Relaxed structures from a DFT study of the reaction AlCH3(g) + NH2* → NH(AlH(CH3))* (insertion in a surface bond) at a surface Ga atom on otherwise H-covered GaN(0001)

They can include metastable forms and reference structures, such as a clean host or a free molecule. Learned potentials proposed many of the starting structures, and made any amorphous part.

A slab (AlB3CF9Ga48H22N49), relaxed in r2SCAN+rVV10 with the first 45 atoms held:
133
Lattice="11.0051 0 0 -5.5026 9.5307 0 0 0 27.5" pbc="T T F"
F 3.091 1.156 6
F 8.459 2.099 6
F -0.544 3.099 6
F -2.412 4.332 6
F 2.956 5.276 6
F 4.958 6.276 6
F 3.091 7.509 6
F -2.546 8.453 6
F -0.544 9.453 6
B 3.668 0 6.457
B -1.834 3.177 6.457
B 3.668 6.354 6.457
H 9.171 0 6.987
H 0.917 1.588 6.987
H 6.42 1.588 6.987
H 3.668 3.177 6.987
H 0.917 4.765 6.987
H 6.42 4.765 6.987
H -1.834 6.354 6.987
H -4.585 7.942 6.987
H 0.917 7.942 6.987
N 3.668 0 7.997
N 9.171 0 7.997
N 0.917 1.588 7.997
N 6.42 1.588 7.997
N -1.834 3.177 7.997
N 3.668 3.177 7.997
N 0.917 4.765 7.997
N 6.42 4.765 7.997
N -1.834 6.354 7.997
N 3.668 6.354 7.997
N -4.585 7.942 7.997
N 0.917 7.942 7.997
Ga 1.834 0 8.635
Ga 7.337 0 8.635
Ga -0.917 1.588 8.635
Ga 4.586 1.588 8.635
Ga 1.834 3.177 8.635
Ga 7.337 3.177 8.635
Ga -0.917 4.765 8.635
Ga 4.585 4.765 8.635
Ga -3.668 6.354 8.635
Ga 1.834 6.354 8.635
Ga -0.917 7.942 8.635
Ga 4.585 7.942 8.635
N -0.912 1.583 10.581
N 4.586 1.59 10.577
N 1.832 3.174 10.564
N 7.333 3.177 10.585
N -0.916 4.774 10.581
N 4.587 4.763 10.583
N -3.666 6.357 10.569
N 1.828 6.357 10.582
N -0.915 7.937 10.573
N 4.591 7.947 10.582
N -3.673 9.528 10.572
N 1.833 9.527 10.565
Ga 9.168 -0.001 11.221
Ga 0.925 1.579 11.233
Ga 6.416 1.581 11.22
Ga -1.825 3.178 11.216
Ga 3.664 3.171 11.221
Ga 0.918 4.764 11.22
Ga 6.422 4.773 11.219
Ga -1.832 6.364 11.238
Ga 3.666 6.36 11.22
Ga -4.579 7.948 11.237
Ga 0.905 7.945 11.237
Ga -1.839 9.522 11.228
N 0.933 1.578 13.166
N 6.423 1.572 13.158
N -1.819 3.179 13.186
N 3.653 3.171 13.158
N 0.919 4.761 13.157
N 6.421 4.775 13.171
N -1.839 6.37 13.174
N 3.665 6.362 13.191
N -4.571 7.945 13.172
N 0.901 7.952 13.173
N -1.84 9.52 13.163
N 3.661 9.528 13.16
Ga 7.324 3.167 13.742
Ga -0.887 1.553 13.794
Ga 4.57 1.564 13.809
Ga 1.819 3.169 13.83
Ga 4.581 4.743 13.76
Ga -0.901 4.809 13.799
Ga -3.658 6.373 13.844
Ga 1.791 6.363 13.797
Ga 4.615 7.975 13.802
Ga 1.835 9.515 13.836
Ga -0.931 7.961 13.903
Ga -3.647 9.527 13.897
N 4.602 1.621 15.714
N 7.348 3.18 15.736
N 10.097 1.558 15.752
N 1.824 3.171 15.76
N -0.889 4.784 15.763
N 4.579 4.767 15.767
N 1.803 6.35 15.753
N 7.335 6.351 15.784
N -0.919 7.92 15.809
N 4.585 7.975 15.762
N -3.691 9.516 15.8
N 1.832 9.526 15.78
Ga -1.789 3.175 16.01
Ga 3.645 6.39 16.025
Ga 6.392 1.566 16.277
Ga 3.648 3.137 16.32
Ga 6.431 4.781 16.304
Ga 9.152 0.007 16.518
Ga 0.944 1.555 16.514
Ga 0.937 4.748 16.501
Ga -1.828 6.377 16.534
Ga 0.874 7.948 16.533
Ga -4.571 7.96 16.532
Ga -1.842 9.512 16.862
H 6.425 1.867 18
H 6.31 4.482 18.004
H 9.156 0.047 18.07
H 0.84 1.689 18.062
H 0.993 4.757 18.06
H -1.889 6.186 18.078
H 6.305 7.811 18.075
H 1.045 7.901 18.076
N 3.887 3.007 18.309
H 3.588 2.018 18.445
H 3.213 3.586 18.807
Al 5.685 3.123 18.865
C 6.208 3.207 20.721
H 7.29 3.306 20.829
H 5.748 4.06 21.225
H 5.902 2.302 21.251

A slab (AlB3CF9Ga48H22N49), relaxed in r2SCAN+rVV10 with the first 45 atoms held:
133
Lattice="11.0051 0 0 -5.5026 9.5307 0 0 0 27.5" pbc="T T F"
F 3.091 1.156 6
F 8.459 2.099 6
F -0.544 3.099 6
F -2.412 4.332 6
F 2.956 5.276 6
F 4.958 6.276 6
F 3.091 7.509 6
F -2.546 8.453 6
F -0.544 9.453 6
B 3.668 0 6.457
B -1.834 3.177 6.457
B 3.668 6.354 6.457
H 9.171 0 6.987
H 0.917 1.588 6.987
H 6.42 1.588 6.987
H 3.668 3.177 6.987
H 0.917 4.765 6.987
H 6.42 4.765 6.987
H -1.834 6.354 6.987
H -4.585 7.942 6.987
H 0.917 7.942 6.987
N 3.668 0 7.997
N 9.171 0 7.997
N 0.917 1.588 7.997
N 6.42 1.588 7.997
N -1.834 3.177 7.997
N 3.668 3.177 7.997
N 0.917 4.765 7.997
N 6.42 4.765 7.997
N -1.834 6.354 7.997
N 3.668 6.354 7.997
N -4.585 7.942 7.997
N 0.917 7.942 7.997
Ga 1.834 0 8.635
Ga 7.337 0 8.635
Ga -0.917 1.588 8.635
Ga 4.586 1.588 8.635
Ga 1.834 3.177 8.635
Ga 7.337 3.177 8.635
Ga -0.917 4.765 8.635
Ga 4.585 4.765 8.635
Ga -3.668 6.354 8.635
Ga 1.834 6.354 8.635
Ga -0.917 7.942 8.635
Ga 4.585 7.942 8.635
N -0.914 1.586 10.583
N 4.588 1.593 10.575
N 1.83 3.175 10.565
N 7.335 3.179 10.581
N -0.917 4.771 10.583
N 4.59 4.765 10.581
N -3.667 6.356 10.569
N 1.83 6.354 10.582
N -0.914 7.934 10.571
N 4.59 7.947 10.583
N -3.677 9.529 10.571
N 1.834 9.527 10.565
Ga 9.17 0 11.224
Ga 0.922 1.581 11.233
Ga 6.422 1.586 11.219
Ga -1.832 3.178 11.227
Ga 3.665 3.178 11.217
Ga 0.916 4.764 11.223
Ga 6.423 4.769 11.226
Ga -1.834 6.359 11.237
Ga 3.668 6.357 11.224
Ga -4.58 7.945 11.238
Ga 0.909 7.943 11.231
Ga -1.838 9.523 11.21
N -1.839 9.52 13.143
N 9.166 -0.001 13.163
N 0.93 1.579 13.17
N 6.428 1.579 13.153
N -1.832 3.178 13.2
N 3.655 3.181 13.15
N 0.916 4.761 13.162
N 6.425 4.77 13.171
N -1.841 6.364 13.173
N 3.668 6.359 13.196
N -4.571 7.943 13.175
N 0.905 7.95 13.167
Ga -0.893 1.559 13.802
Ga 4.575 1.574 13.767
Ga 1.826 3.172 13.831
Ga 7.308 3.171 13.794
Ga 4.596 4.742 13.787
Ga -0.906 4.802 13.807
Ga 1.797 6.36 13.798
Ga 4.612 7.973 13.804
Ga 1.833 9.522 13.835
Ga -3.664 6.359 13.861
Ga -0.929 7.955 13.858
Ga -3.646 9.526 13.864
N 4.587 1.607 15.66
N -0.901 1.562 15.767
N 1.829 3.173 15.759
N 7.32 3.172 15.788
N -0.899 4.783 15.772
N 4.594 4.759 15.773
N 7.334 6.346 15.78
N 1.804 6.353 15.761
N -0.925 7.939 15.775
N 4.594 7.973 15.768
N -3.655 9.521 15.786
N 1.831 9.525 15.764
Ga -1.817 3.173 16.038
Ga 3.659 6.374 16.026
Ga 6.377 1.556 16.347
Ga 3.662 3.145 16.333
Ga 9.144 0.003 16.518
Ga 0.947 1.567 16.499
Ga 0.932 4.746 16.505
Ga 6.436 4.797 16.513
Ga -1.844 6.379 16.519
Ga -4.559 7.944 16.52
Ga 0.886 7.955 16.507
Ga -1.821 9.528 16.561
H 6.128 1.504 17.996
H 9.143 0.031 18.07
H 0.931 1.634 18.059
H 0.979 4.745 18.063
H 6.361 4.698 18.071
H -1.832 6.314 18.071
H 6.382 7.921 18.072
H 0.948 7.952 18.062
N 3.783 2.903 18.303
Al 4.435 1.084 18.667
H 2.853 3.043 18.697
H 4.377 3.619 18.719
C 4.766 0.753 20.556
H -0.085 9.418 20.695
H 3.829 0.537 21.078
H 5.234 1.605 21.057
